Relaxed surfaces of Zr3O (P63/mcm)

Miller indices refer to the conventional cell with roughly a = 5.6 Å, c = 5.3 Å. A slab's termination, or an adsorbate's site, needn't be the most stable one. Unless it was free, the lattice is the bulk crystal's, which may come from another functional.

A (11-21) slab (20 O and 60 Zr atoms), relaxed in r2SCAN:
80
Lattice="7.7357 0 0 -2.9892 15.1798 0 0 0 27.4829" pbc="T T F"
O -1.245 13.755 7.793
Zr -2.725 14.962 8.451
O 2.046 4.679 8.624
Zr -1.239 7.373 8.61
O 0.723 12.13 8.614
Zr 2.21 2.383 8.738
Zr 4.305 4.89 8.708
Zr 0.84 9.952 8.723
Zr 2.897 12.5 8.757
Zr -1.584 12.014 8.917
Zr 0.397 14.455 8.888
Zr 5.394 1.925 8.983
Zr 3.955 9.483 9.022
Zr -0.155 4.482 9.078
Zr 1.805 6.849 9.121
O 3.818 3.194 10.027
O 2.401 10.774 10.067
Zr 0.166 1.946 10.991
Zr 4.411 7.034 10.967
Zr -1.288 9.468 10.961
Zr 0.791 12.104 11.012
Zr 2.892 14.638 10.986
Zr 2.256 4.481 11.074
O 5.637 1.719 11.193
O 4.178 9.3 11.222
Zr 3.39 1.45 11.417
Zr 5.407 3.963 11.463
Zr -0.243 6.526 11.495
Zr 1.926 9.102 11.509
Zr 3.989 11.557 11.471
Zr -1.708 14.142 11.459
O 7.439 0.248 12.468
O 5.939 7.831 12.508
Zr 5.864 1.541 13.443
Zr 4.369 9.129 13.459
Zr -1.241 11.708 13.537
Zr 0.208 4.096 13.582
Zr 2.237 6.559 13.556
Zr 0.779 14.176 13.561
O -1.484 13.962 13.714
O -0.01 6.35 13.769
Zr 1.287 1.036 13.901
Zr 5.463 6.136 13.922
Zr -0.253 8.604 13.946
Zr 4.004 13.753 13.927
Zr 3.366 3.591 14.039
Zr 1.872 11.183 14.024
O 1.791 4.884 15.015
O 0.302 12.48 14.975
Zr 3.823 1.169 16.02
Zr 0.213 6.17 16.024
Zr 2.252 8.755 16.012
Zr 4.316 11.21 15.974
Zr -1.251 13.786 15.988
Zr 5.84 3.682 16.066
O 3.594 3.413 16.29
O 2.063 11.012 16.261
Zr 6.974 0.651 16.409
Zr 1.328 3.186 16.492
Zr 3.349 5.673 16.497
Zr 5.45 8.208 16.471
Zr -0.207 10.844 16.522
Zr 1.83 13.278 16.516
O 3.84 9.537 17.416
O 5.412 1.938 17.456
Zr 1.65 0.65 18.405
Zr 4.436 13.463 18.362
Zr 3.836 3.207 18.5
Zr 2.286 10.829 18.461
Zr 5.845 5.856 18.595
Zr 0.089 8.298 18.566
Zr 7.02 2.749 18.744
Zr 3.344 7.812 18.726
Zr 4.925 0.242 18.775
Zr 5.401 10.36 18.76
O 7.185 0.453 18.859
O 5.519 8.182 18.869
Zr -0.255 12.939 18.872
Zr 1.23 5.349 19.032
O -0.25 6.556 19.69

A (11-21) slab (10 O and 30 Zr atoms), relaxed in r2SCAN with the first 16 atoms held:
40
Lattice="7.7357 0 0 1.4946 7.5899 0 0 0 26.4778" pbc="T T F"
Zr 3.79 3.116 11.002
Zr 5.87 0.542 11.054
Zr 1.666 5.655 11.054
O 7.15 5.879 11.245
Zr 6.935 3.627 11.435
Zr 4.899 6.104 11.435
Zr 1.28 1.052 11.488
O 8.937 7.349 12.493
Zr 7.365 6.056 13.498
Zr 3.746 1.005 13.551
Zr 1.71 3.481 13.551
O 1.495 1.229 13.741
Zr 6.979 1.453 13.932
Zr 2.774 6.567 13.932
Zr 4.855 3.992 13.985
O 3.282 2.699 14.99
O 1.735 1.427 7.811
Zr 0.266 0.219 8.483
O 3.697 3.04 8.627
Zr 5.861 2.656 8.736
Zr 3.738 5.237 8.736
Zr 3.373 0.732 8.922
Zr 1.37 3.168 8.922
Zr 6.925 5.694 9.004
O 5.383 4.427 10.015
Zr 1.718 1.413 16.006
Zr 7.31 3.941 16.014
Zr 5.279 6.411 16.014
O 5.073 4.171 16.255
Zr 8.444 6.943 16.427
Zr 4.816 1.912 16.513
Zr 2.806 4.356 16.513
O 6.871 5.65 17.447
Zr 7.389 1.711 18.397
Zr 3.107 6.919 18.397
Zr 5.284 4.345 18.474
Zr 8.431 4.833 18.768
Zr 6.371 7.338 18.768
Zr 2.721 2.237 18.879
O 8.645 7.109 18.87

A (0001) slab (6 O and 18 Zr atoms), relaxed in r2SCAN with the first 8 atoms held:
24
Lattice="5.6733 0 0 -2.8366 4.9132 0 0 0 29.4616" pbc="T T F"
O 0 0 12.759
Zr 1.851 0 14.073
Zr -0.926 1.603 14.073
Zr 1.911 3.31 14.073
O 0 0 15.388
Zr 3.822 0 16.703
Zr 0.926 1.603 16.703
Zr -1.911 3.31 16.703
O 0 0 7.763
Zr 1.819 0 8.807
Zr -0.909 1.575 8.807
Zr 1.927 3.338 8.807
O 0 0 10.208
Zr 3.821 0 11.417
Zr 0.926 1.604 11.417
Zr -1.911 3.309 11.417
O 0 0 18.028
Zr 1.852 0 19.356
Zr -0.926 1.604 19.356
Zr 1.91 3.309 19.356
O 0 0 20.698
Zr 3.79 0 21.851
Zr 0.942 1.631 21.851
Zr -1.895 3.282 21.851

A (10-10) slab (6 O and 18 Zr atoms), relaxed in r2SCAN with the first 8 atoms held:
24
Lattice="5.2588 0 0 0 5.6733 0 0 0 28.1364" pbc="T T F"
Zr 1.315 0.985 12.413
O 0 2.837 12.413
O 2.629 2.837 12.413
Zr 3.944 4.688 12.413
Zr 3.944 1.911 14.016
Zr 1.315 3.762 14.016
Zr 1.315 0.926 15.723
Zr 3.944 4.748 15.723
Zr 3.944 1.619 7.53
Zr 1.315 4.054 7.53
O 0 0 7.578
O 2.629 0 7.578
Zr 1.315 1.077 9.052
Zr 3.944 4.596 9.052
Zr 3.944 1.858 10.823
Zr 1.315 3.815 10.823
O 0 0 17.308
O 2.629 0 17.308
Zr 3.944 1.854 17.374
Zr 1.315 3.82 17.374
Zr 1.315 0.877 18.951
Zr 3.944 4.796 18.951
Zr 3.944 1.804 20.456
Zr 1.315 3.869 20.456

A (11-20) slab (8 O and 24 Zr atoms), relaxed in r2SCAN:
32
Lattice="5.2588 0 0 0 9.8264 0 0 0 26.3466" pbc="T T F"
O 2.836 0 7.74
Zr 3.867 1.576 8.532
Zr 3.867 8.25 8.532
Zr 3.961 4.913 8.563
Zr 1.241 0 9.194
Zr 1.331 3.238 9.524
Zr 1.331 6.588 9.524
O 0.005 4.913 10.32
O 2.648 4.913 10.332
Zr 3.916 0 11.342
Zr 3.955 3.332 11.334
Zr 3.955 6.495 11.334
Zr 1.299 1.589 12.197
Zr 1.317 4.913 12.205
Zr 1.299 8.238 12.197
O 2.614 0 13.181
O 5.243 0 13.166
Zr 3.946 4.913 14.141
Zr 3.928 1.589 14.15
Zr 3.928 8.238 14.15
Zr 1.287 0 15.005
Zr 1.326 3.332 15.012
Zr 1.326 6.495 15.012
O 0.018 4.913 16.014
O 2.634 4.913 16.027
Zr 3.96 3.238 16.822
Zr 3.96 6.588 16.822
Zr 3.87 0 17.152
Zr 1.238 1.576 17.815
Zr 1.331 4.913 17.784
Zr 1.238 8.25 17.815
O 0.207 0 18.607

A (11-22) slab (12 O and 36 Zr atoms), relaxed in r2SCAN:
48
Lattice="7.7357 0 0 0 9.8264 0 0 0 25.3117" pbc="T T F"
Zr 3.902 0 7.654
O 5.597 4.913 7.737
Zr 4.048 3.325 7.795
Zr 4.048 6.502 7.795
O 1.79 0 7.956
Zr 7.4 0 8.091
Zr 7.115 3.293 8.303
Zr 7.115 6.533 8.303
Zr 1.893 4.913 9.42
Zr 1.911 1.621 9.472
Zr 1.911 8.206 9.472
O 3.581 0 9.798
O 7.333 4.913 9.774
Zr 5.209 1.588 10.034
Zr 5.209 8.238 10.034
Zr 5.103 4.913 10.143
Zr 7.626 0 11.363
Zr 7.619 3.344 11.403
Zr 7.619 6.482 11.403
O 5.4 0 11.695
O 1.468 4.913 11.685
Zr 3.151 0 11.96
Zr 3.055 3.327 12.032
Zr 3.055 6.499 12.032
Zr 5.589 1.586 13.28
Zr 5.589 8.241 13.28
Zr 5.493 4.913 13.352
O 7.177 0 13.627
O 3.244 4.913 13.617
Zr 1.026 1.569 13.909
Zr 1.019 4.913 13.949
Zr 1.026 8.257 13.909
Zr 3.541 0 15.169
Zr 3.435 3.325 15.277
Zr 3.435 6.501 15.277
O 1.312 0 15.538
O 5.064 4.913 15.514
Zr 6.733 3.292 15.839
Zr 6.733 6.534 15.839
Zr 6.752 0 15.891
Zr 1.53 1.62 17.009
Zr 1.53 8.206 17.009
Zr 1.245 4.913 17.22
O 6.855 4.913 17.356
Zr 4.597 1.589 17.517
Zr 4.597 8.238 17.517
O 3.047 0 17.575
Zr 4.743 4.913 17.658

A (21-31) slab (12 O and 36 Zr atoms), relaxed in r2SCAN with the first 19 atoms held:
48
Lattice="7.7357 0 0 -2.6661 10.8215 0 0 0 25.2391" pbc="T T F"
Zr 2.774 9.617 10.735
Zr 1.666 6.61 11.002
O -0.586 6.873 11.136
Zr 4.899 7.135 11.269
Zr 3.79 4.128 11.537
Zr -0.801 4.725 11.841
O 1.202 8.591 12.011
Zr 5.87 1.635 12.182
Zr 1.28 2.232 12.486
Zr 5.241 10.047 12.753
O 2.989 10.309 12.887
Zr 0.738 10.571 13.02
Zr -0.371 7.564 13.288
Zr 2.774 8.161 13.592
O -0.293 1.206 13.762
Zr 1.71 5.071 13.933
Zr 4.855 5.668 14.237
Zr 3.746 2.662 14.504
O 1.495 2.924 14.638
O 5.087 10.517 7.543
Zr -0.535 10.757 7.658
Zr 5.649 0.129 7.924
Zr 1.691 8.241 8.14
Zr 4.839 8.64 8.511
O 1.771 1.708 8.6
Zr 3.71 5.683 8.831
Zr -0.797 6.157 9.01
Zr 5.767 3.123 9.336
O 3.588 3.561 9.304
Zr 1.331 3.643 9.44
Zr 0.148 0.724 9.797
Zr 3.371 1.365 10.086
O 5.388 5.163 10.264
Zr -0.335 9.021 10.351
Zr 6.933 3.128 14.873
Zr 5.925 0.104 15.052
Zr 1.282 0.819 15.379
O 3.257 4.65 15.502
Zr 5.273 8.493 15.728
Zr 0.724 9.17 16.11
Zr -0.463 6.119 16.254
Zr 2.793 6.665 16.314
O 4.963 6.336 16.539
Zr 1.691 3.623 16.754
O -0.774 8.089 16.905
Zr 4.865 4.177 17.013
Zr 3.85 1.37 17.246
Zr 6.94 1.567 17.481
